Relaxed structures: I4/mmm In(001) on F-43m ScPtSb(110)

8 cells of In(001) on 3 of ScPtSb(110), with [100] along [001]; the film is strained by +1.7% and −4.2% in the plane and +3.0% along its normal. The learned potential PET-MAD placed the film on the substrate, for up to three pairs of terminations. DFT then relaxed up to 6 Å on each side of the interface, with the rest of the substrate held and the rest of the film rigid, and the same atoms of each slab alone.

The interface (In40Pt30Sb30Sc30), relaxed in r2SCAN+rVV10:
130
Lattice="0 6.3384 0 -13.4459 0 0 0 0 46.08" pbc="T T F"
Sb -11.202 6.236 6.838
Sb -6.72 6.236 6.838
Sb -2.238 6.236 6.838
Sc -11.202 3.084 7.117
Sc -6.72 3.084 7.117
Sc -2.238 3.084 7.117
Pt -13.444 1.497 7.2
Pt -8.963 1.497 7.2
Pt -4.481 1.497 7.2
Sb -8.964 3.183 9.269
Sb -4.482 3.183 9.269
Sb 0 3.183 9.269
Pt -11.208 4.739 9.266
Pt -6.726 4.739 9.266
Pt -2.244 4.739 9.266
Sc -8.963 6.318 9.25
Sc -4.481 6.318 9.25
Sc 0.001 6.318 9.25
Sb -11.205 0 11.502
Sb -6.723 0 11.502
Sb -2.241 0 11.502
Pt -8.964 1.585 11.502
Pt -4.482 1.585 11.502
Pt 0 1.585 11.502
Sc -11.205 3.169 11.502
Sc -6.723 3.169 11.502
Sc -2.241 3.169 11.502
Sc -8.964 0 13.743
Sc -4.482 0 13.743
Sc 0 0 13.743
Sb -8.964 3.169 13.743
Sb -4.482 3.169 13.743
Sb 0 3.169 13.743
Pt -11.205 4.754 13.743
Pt -6.723 4.754 13.743
Pt -2.241 4.754 13.743
Sb -11.205 0 15.984
Sb -6.723 0 15.984
Sb -2.241 0 15.984
Pt -8.964 1.585 15.984
Pt -4.482 1.585 15.984
Pt 0 1.585 15.984
Sc -11.205 3.169 15.984
Sc -6.723 3.169 15.984
Sc -2.241 3.169 15.984
Sc -8.964 0 18.225
Sc -4.482 0 18.225
Sc 0 0 18.225
Sb -8.964 3.169 18.225
Sb -4.482 3.169 18.225
Sb 0 3.169 18.225
Pt -11.205 4.754 18.225
Pt -6.723 4.754 18.225
Pt -2.241 4.754 18.225
Sb -11.205 0 20.466
Sb -6.723 0 20.466
Sb -2.241 0 20.466
Pt -8.964 1.585 20.466
Pt -4.482 1.585 20.466
Pt 0 1.585 20.466
Sc -11.205 3.169 20.466
Sc -6.723 3.169 20.466
Sc -2.241 3.169 20.466
Sb -8.957 3.167 22.695
Sb -4.489 3.167 22.695
Sb 0 3.159 22.698
Pt -11.204 4.748 22.706
Pt -2.242 4.749 22.707
Pt -6.723 4.756 22.714
Sc -8.963 6.323 22.7
Sc -4.483 6.323 22.7
Sc 0 6.316 22.696
Pt 0 1.538 24.896
Pt -8.964 1.561 24.89
Pt -4.483 1.562 24.891
Sc -11.19 3.164 24.93
Sc -2.257 3.165 24.931
Sb -6.723 0.011 24.968
Sc -6.723 3.194 24.97
Sb -11.204 6.334 24.953
Sb -2.243 6.334 24.954
Sb -0.002 3.21 27.035
Sb -8.948 3.179 27.113
Sb -4.499 3.18 27.113
Sc -8.96 0.061 27.212
Sc -4.488 0.061 27.212
Pt -11.206 4.801 27.187
Pt -6.723 4.849 27.23
Pt -2.241 4.805 27.191
Sc -13.444 0.093 27.271
In -11.563 2.981 29.379
In -1.883 3.002 29.39
In -2.202 0.004 29.498
In -11.242 6.321 29.503
In -8.34 1.767 29.841
In -5.109 1.766 29.84
In -8.233 5.004 29.841
In -5.201 5 29.845
In -0.001 0.097 31.639
In 0 3.246 32.006
In -10.079 3.338 32.049
In -3.382 3.328 32.058
In -6.723 0.117 32.227
In -6.733 3.266 32.19
In -3.309 0.143 32.257
In -10.139 0.153 32.259
In -11.772 1.63 34.558
In -8.411 1.63 34.558
In -5.049 1.63 34.558
In -1.688 1.63 34.558
In -11.772 4.799 34.558
In -8.411 4.799 34.558
In -5.049 4.799 34.558
In -1.688 4.799 34.558
In -10.092 0.037 36.948
In -6.73 0.037 36.948
In -3.369 0.037 36.948
In -0.007 0.037 36.948
In -10.092 3.206 36.948
In -6.73 3.206 36.948
In -3.369 3.206 36.948
In -0.007 3.206 36.948
In -11.773 1.626 39.352
In -8.411 1.626 39.352
In -5.05 1.626 39.352
In -1.688 1.626 39.352
In -11.773 4.795 39.352
In -8.411 4.795 39.352
In -5.05 4.795 39.352
In -1.688 4.795 39.352

The strained slab of I4/mmm In(001) alone (In40), relaxed in r2SCAN+rVV10:
40
Lattice="0 6.3384 0 -13.4459 0 0 0 0 23.04" pbc="T T F"
In -11.772 1.741 6.678
In -8.41 1.741 6.678
In -5.049 1.741 6.678
In -1.687 1.741 6.678
In -11.772 4.91 6.678
In -8.41 4.91 6.678
In -5.049 4.91 6.678
In -1.687 4.91 6.678
In -10.091 0.156 9.078
In -6.729 0.156 9.078
In -3.368 0.156 9.078
In -0.006 0.156 9.078
In -10.091 3.325 9.078
In -6.729 3.325 9.078
In -3.368 3.325 9.078
In -0.006 3.325 9.078
In -11.77 1.742 11.519
In -8.409 1.742 11.519
In -5.047 1.742 11.519
In -1.686 1.742 11.519
In -11.77 4.912 11.519
In -8.409 4.912 11.519
In -5.047 4.912 11.519
In -1.686 4.912 11.519
In -10.09 0.149 13.909
In -6.728 0.149 13.909
In -3.367 0.149 13.909
In -0.005 0.149 13.909
In -10.09 3.318 13.909
In -6.728 3.318 13.909
In -3.367 3.318 13.909
In -0.005 3.318 13.909
In -11.771 1.738 16.314
In -8.409 1.738 16.314
In -5.048 1.738 16.314
In -1.686 1.738 16.314
In -11.771 4.907 16.314
In -8.409 4.907 16.314
In -5.048 4.907 16.314
In -1.686 4.907 16.314
